Relaxed surfaces of ThNbC2 (Pnma)

Miller indices refer to the conventional cell with roughly a = 5.9 Å, b = 3.5 Å, c = 11.2 Å. A slab's termination, or an adsorbate's site, needn't be the most stable one. Unless it was free, the lattice is the bulk crystal's, which may come from another functional.

A (101) slab with Th4 beyond the crystal's formula (16 C, 8 Nb and 12 Th atoms), relaxed in PBEsol:
36
Lattice="3.492 0 0 0 12.75 0 0 0 28.4976" pbc="T T F"
Th 2.619 1.434 8.05
C 0.873 2.923 8.52
Th 0.873 8.111 9.013
Th 2.619 4.782 9.364
Th 0.873 11.676 10.252
C 2.619 0.906 10.358
C 2.619 7.127 10.432
Nb 0.873 2.222 10.717
C 0.873 4.394 11.087
Nb 2.619 9.025 11.605
Nb 0.873 6.496 11.734
C 2.619 11.157 11.957
Nb 2.619 0.593 12.616
C 0.873 8.514 12.803
C 0.873 1.894 12.884
Th 2.619 3.967 13.067
C 0.873 5.701 13.819
Th 0.873 10.808 13.947
Th 2.619 7.505 14.551
C 2.619 12.612 14.679
Th 0.873 1.596 15.431
C 2.619 3.669 15.613
C 2.619 9.799 15.695
Nb 0.873 4.97 15.881
C 0.873 7.156 16.54
Nb 2.619 11.818 16.764
Nb 0.873 9.289 16.893
C 2.619 1.169 17.411
Nb 2.619 3.341 17.781
C 0.873 4.658 18.14
C 0.873 11.186 18.066
Th 2.619 6.638 18.246
Th 0.873 0.781 19.133
Th 2.619 10.202 19.484
C 2.619 2.64 19.978
Th 0.873 4.129 20.447

A (101) slab with C2Th8 beyond the crystal's formula (34 C, 16 Nb and 24 Th atoms), relaxed in PBEsol:
74
Lattice="6.984 0 0 0 12.75 0 0 0 28.4976" pbc="T T F"
Th 6.11 1.458 8.048
Th 2.621 1.442 8.051
C 0.873 2.917 8.528
C 4.366 2.922 8.531
Th 0.831 8.179 8.946
Th 4.407 8.181 8.946
Th 2.62 4.778 9.387
Th 6.11 4.781 9.38
C 6.113 9.783 9.392
Th 0.837 11.626 10.202
Th 4.402 11.625 10.202
C 2.618 0.916 10.363
C 6.112 0.896 10.354
C 2.62 7.132 10.442
C 6.111 7.077 10.431
Nb 0.872 2.229 10.72
Nb 4.365 2.226 10.722
C 0.867 4.402 11.09
C 4.371 4.404 11.095
Nb 2.617 9.034 11.594
Nb 6.114 9.06 11.58
Nb 0.861 6.52 11.726
Nb 4.377 6.522 11.727
C 2.618 11.157 11.953
C 6.112 11.186 12.024
Nb 2.617 0.583 12.607
Nb 6.113 0.585 12.614
C 0.881 8.516 12.793
C 4.357 8.515 12.795
C 0.881 1.873 12.877
C 4.358 1.872 12.88
Th 2.621 3.978 13.066
Th 6.109 3.97 13.069
C 0.869 5.692 13.802
C 4.369 5.703 13.816
Th 0.872 10.807 13.948
Th 4.366 10.809 13.944
Th 6.112 7.507 14.55
Th 2.618 7.505 14.554
C 2.615 12.61 14.682
C 6.115 12.622 14.695
Th 0.875 1.593 15.429
Th 4.363 1.585 15.432
C 2.626 3.692 15.617
C 6.103 3.691 15.621
C 2.627 9.798 15.703
C 6.103 9.798 15.705
Nb 0.871 4.979 15.884
Nb 4.367 4.98 15.891
C 0.872 7.128 16.473
C 4.366 7.156 16.544
Nb 2.607 11.791 16.77
Nb 6.123 11.794 16.772
Nb 0.87 9.254 16.918
Nb 4.367 9.279 16.904
C 2.613 1.159 17.402
C 6.117 1.161 17.408
Nb 2.619 3.337 17.776
Nb 6.112 3.335 17.778
C 4.366 4.648 18.135
C 0.872 4.667 18.144
C 0.873 11.236 18.066
C 4.364 11.181 18.055
Th 2.582 6.688 18.295
Th 6.148 6.687 18.296
Th 0.874 0.782 19.117
Th 4.364 0.785 19.11
C 0.871 8.531 19.106
Th 2.577 10.133 19.551
Th 6.153 10.135 19.552
C 2.618 2.642 19.967
C 6.111 2.646 19.969
Th 4.363 4.121 20.447
Th 0.874 4.106 20.45

A (101) slab with C2Th4 beyond the crystal's formula (18 C, 8 Nb and 12 Th atoms), relaxed in PBEsol:
38
Lattice="3.492 0 0 0 12.75 0 0 0 28.4976" pbc="T T F"
Th 2.619 1.441 8.05
C 0.873 2.896 8.539
Th 0.873 8.238 8.871
Th 2.619 4.763 9.399
C 2.619 9.758 9.392
Th 0.873 11.565 10.18
C 2.619 0.915 10.362
C 2.619 7.051 10.492
Nb 0.873 2.212 10.728
C 0.873 4.404 11.088
Nb 2.619 9.05 11.561
Nb 0.873 6.531 11.724
C 2.619 11.185 12.022
Nb 2.619 0.572 12.619
C 0.873 8.521 12.772
C 0.873 1.856 12.878
Th 2.619 3.97 13.065
C 0.873 5.696 13.793
Th 0.873 10.8 13.941
Th 2.619 7.513 14.557
C 2.619 12.617 14.704
Th 0.873 1.593 15.433
C 2.619 3.708 15.62
C 2.619 9.793 15.725
Nb 0.873 4.991 15.878
C 0.873 7.129 16.476
Nb 2.619 11.783 16.773
Nb 0.873 9.263 16.936
C 2.619 1.159 17.41
Nb 2.619 3.352 17.769
C 0.873 11.262 18.006
C 0.873 4.649 18.135
Th 2.619 6.748 18.318
Th 0.873 0.801 19.098
C 0.873 8.555 19.105
Th 2.619 10.075 19.626
C 2.619 2.668 19.959
Th 0.873 4.122 20.447

A (101) slab with Th2 beyond the crystal's formula (16 C, 8 Nb and 10 Th atoms), relaxed in PBEsol:
34
Lattice="3.492 0 0 0 12.75 0 0 0 26.7635" pbc="T T F"
Th 0.873 5.497 7.999
C 2.619 7.045 8.526
Th 2.619 2.166 8.586
Th 0.873 8.847 9.352
C 2.619 10.978 9.547
C 2.619 4.305 9.6
Nb 0.873 12.119 9.954
C 0.873 1.57 10.093
Nb 2.619 6.275 10.683
Nb 0.873 3.779 10.859
C 2.619 8.421 11.16
Nb 2.619 10.499 11.819
C 0.873 5.742 11.901
C 0.873 11.853 12.01
Th 2.619 1.195 12.194
C 0.873 2.898 12.89
Th 0.873 7.996 13.084
Th 2.619 4.754 13.68
C 2.619 9.852 13.873
Th 0.873 11.555 14.57
C 2.619 0.897 14.753
Nb 0.873 2.251 14.945
C 2.619 7.008 14.862
C 0.873 4.329 15.604
Nb 2.619 8.971 15.904
Nb 0.873 6.475 16.08
C 2.619 11.18 16.67
Nb 2.619 0.631 16.81
C 0.873 1.772 17.216
C 0.873 8.445 17.163
Th 2.619 3.903 17.411
C 0.873 5.705 18.237
Th 0.873 10.584 18.178
Th 2.619 7.253 18.764

A (101) slab with C2Th8 beyond the crystal's formula (34 C, 16 Nb and 24 Th atoms), relaxed in PBEsol:
74
Lattice="6.984 0 0 0 12.75 0 0 0 28.4976" pbc="T T F"
Th 2.686 1.411 8.111
Th 6.045 1.408 8.113
C 4.365 2.94 8.532
Th 0.874 8.242 8.858
Th 4.364 8.236 8.868
Th 2.654 4.807 9.419
Th 6.076 4.81 9.419
C 2.613 9.758 9.388
C 6.116 9.757 9.387
Th 0.873 11.575 10.184
Th 4.365 11.587 10.161
C 2.622 0.914 10.39
C 6.108 0.916 10.392
C 2.613 7.054 10.484
C 6.117 7.056 10.486
Nb 4.364 2.206 10.746
Nb 0.874 2.184 10.789
C 0.871 4.377 11.01
C 4.366 4.414 11.091
Nb 2.62 9.057 11.554
Nb 6.11 9.058 11.555
Nb 0.874 6.539 11.716
Nb 4.364 6.539 11.728
C 2.621 11.188 12.024
C 6.109 11.19 12.024
Nb 2.636 0.569 12.626
Nb 6.095 0.572 12.632
C 0.871 8.524 12.763
C 4.367 8.528 12.774
C 0.872 1.86 12.87
C 4.366 1.868 12.902
Th 2.624 3.973 13.069
Th 6.104 3.977 13.072
C 0.873 5.698 13.767
C 4.365 5.708 13.779
Th 0.873 10.799 13.945
Th 4.365 10.796 13.947
Th 2.619 7.517 14.551
Th 6.111 7.514 14.552
C 2.619 12.605 14.719
C 6.111 12.615 14.731
Th 0.88 1.587 15.425
Th 4.36 1.59 15.428
C 2.618 3.696 15.596
C 6.112 3.703 15.628
C 2.617 9.785 15.724
C 6.113 9.79 15.735
Nb 0.889 4.992 15.866
Nb 4.348 4.995 15.872
C 0.875 7.123 16.473
C 4.363 7.126 16.474
Nb 2.62 11.775 16.77
Nb 6.11 11.774 16.782
Nb 0.874 9.255 16.942
Nb 4.364 9.257 16.944
C 2.618 1.149 17.407
C 6.113 1.187 17.488
Nb 6.11 3.379 17.709
Nb 2.62 3.357 17.752
C 0.867 11.258 18.012
C 4.371 11.26 18.014
C 0.876 4.647 18.105
C 4.362 4.65 18.108
Th 2.619 6.726 18.337
Th 6.111 6.739 18.314
Th 0.908 0.754 19.079
Th 4.33 0.757 19.079
C 0.868 8.557 19.11
C 4.371 8.555 19.109
Th 2.62 10.078 19.63
Th 6.11 10.072 19.64
C 2.619 2.623 19.966
Th 0.939 4.155 20.384
Th 4.298 4.153 20.387

A (101) slab with Th8 beyond the crystal's formula (32 C, 16 Nb and 24 Th atoms), relaxed in PBEsol:
72
Lattice="6.984 0 0 0 12.75 0 0 0 28.4976" pbc="T T F"
Th 2.68 1.4 8.107
Th 6.031 1.421 8.1
C 4.363 2.956 8.527
Th 0.832 8.191 8.937
Th 4.405 8.182 8.945
Th 2.662 4.825 9.408
Th 6.075 4.828 9.399
C 6.116 9.781 9.385
Th 0.836 11.632 10.211
Th 4.396 11.645 10.186
C 2.621 0.918 10.391
C 6.105 0.907 10.383
C 2.61 7.129 10.447
C 6.12 7.082 10.44
Nb 4.366 2.219 10.738
Nb 0.872 2.195 10.779
C 0.865 4.374 11.003
C 4.375 4.41 11.094
Nb 2.617 9.036 11.59
Nb 6.111 9.063 11.577
Nb 0.867 6.525 11.719
Nb 4.372 6.528 11.731
C 2.62 11.166 11.951
C 6.107 11.194 12.026
Nb 2.634 0.581 12.613
Nb 6.096 0.586 12.625
C 0.875 8.519 12.785
C 4.363 8.525 12.793
C 0.878 1.882 12.869
C 4.359 1.881 12.904
Th 2.625 3.979 13.07
Th 6.104 3.976 13.077
C 0.871 5.697 13.775
C 4.369 5.716 13.797
Th 4.366 10.804 13.948
Th 0.871 10.805 13.952
Th 2.618 7.51 14.55
Th 6.113 7.509 14.546
C 2.615 12.597 14.7
C 6.113 12.617 14.722
Th 0.88 1.587 15.421
Th 4.359 1.584 15.427
C 2.625 3.682 15.593
C 6.106 3.681 15.629
C 2.621 9.789 15.705
C 6.109 9.794 15.712
Nb 0.888 4.977 15.873
Nb 4.35 4.982 15.884
C 0.877 7.119 16.472
C 4.364 7.148 16.547
Nb 2.612 11.785 16.767
Nb 6.117 11.788 16.779
Nb 0.873 9.251 16.921
Nb 4.367 9.277 16.908
C 2.609 1.153 17.403
C 6.119 1.19 17.495
Nb 6.112 3.368 17.719
Nb 2.618 3.345 17.759
C 4.363 4.646 18.106
C 0.879 4.656 18.115
C 0.864 11.231 18.057
C 4.374 11.185 18.05
Th 2.588 6.668 18.312
Th 6.148 6.682 18.287
Th 0.909 0.735 19.098
Th 4.323 0.739 19.09
C 0.868 8.532 19.113
Th 2.579 10.132 19.553
Th 6.152 10.123 19.561
C 2.621 2.607 19.97
Th 0.953 4.142 20.398
Th 4.304 4.164 20.39

A (101) slab with NbTh9 beyond the crystal's formula (30 C, 16 Nb and 24 Th atoms), relaxed in PBEsol:
70
Lattice="6.984 0 0 0 12.75 0 0 0 28.4976" pbc="T T F"
Th 2.693 1.38 8.102
Th 6.036 1.376 8.104
C 4.367 2.943 8.521
Th 0.873 8.131 9.003
Th 4.365 8.094 8.992
Th 2.66 4.828 9.389
Th 6.07 4.829 9.389
Th 4.364 11.69 10.224
Th 0.873 11.684 10.254
C 2.629 0.918 10.39
C 6.101 0.917 10.393
C 2.611 7.131 10.434
C 6.118 7.133 10.438
Nb 4.366 2.222 10.735
Nb 0.872 2.194 10.778
C 0.871 4.367 10.999
C 4.366 4.403 11.085
Nb 2.623 9.031 11.602
Nb 6.107 9.031 11.604
Nb 0.875 6.508 11.725
Nb 4.363 6.509 11.733
C 2.619 11.169 11.953
C 6.11 11.169 11.952
Nb 2.634 0.591 12.624
Nb 6.095 0.593 12.628
C 0.87 8.513 12.795
C 4.368 8.524 12.802
C 0.871 1.904 12.875
C 4.367 1.902 12.905
Th 2.623 3.973 13.069
Th 6.106 3.977 13.073
C 0.872 5.704 13.792
C 4.366 5.715 13.802
Th 0.872 10.806 13.947
Th 4.365 10.805 13.951
Th 2.619 7.509 14.546
Th 6.112 7.508 14.551
C 2.618 12.599 14.695
C 6.112 12.609 14.706
Th 0.878 1.586 15.424
Th 4.361 1.591 15.429
C 2.617 3.661 15.592
C 6.113 3.66 15.623
C 2.616 9.789 15.696
C 6.114 9.801 15.703
Nb 0.889 4.97 15.869
Nb 4.35 4.972 15.874
C 0.874 7.144 16.545
C 4.365 7.145 16.544
Nb 2.621 11.804 16.764
Nb 6.109 11.805 16.773
Nb 0.877 9.283 16.894
Nb 4.361 9.283 16.895
C 2.618 1.161 17.413
C 6.113 1.197 17.499
Nb 6.112 3.37 17.719
Nb 2.618 3.341 17.762
C 0.883 4.646 18.105
C 4.355 4.646 18.108
C 0.866 11.181 18.06
C 4.373 11.183 18.064
Th 6.111 6.629 18.243
Th 2.62 6.624 18.274
Th 0.914 0.735 19.109
Th 4.324 0.735 19.109
Th 2.619 10.219 19.505
Th 6.111 10.182 19.495
C 2.617 2.62 19.977
Th 0.948 4.188 20.394
Th 4.291 4.183 20.396
